Relaxed crystal structures

AgCuZnSnTe4 (I-4), relaxed in HSE06:
{"group": "I-4", "cell": {"a": 6.239, "c": 12.595}, "sites": [["Ag", "2a", 0, 0, 0], ["Cu", "2b", 0, 0, 0.5], ["Zn", "2c", 0, 0.5, 0.25], ["Sn", "2d", 0, 0.5, 0.75], ["Te", "8g", 0.2309, 0.2446, 0.3788]]}
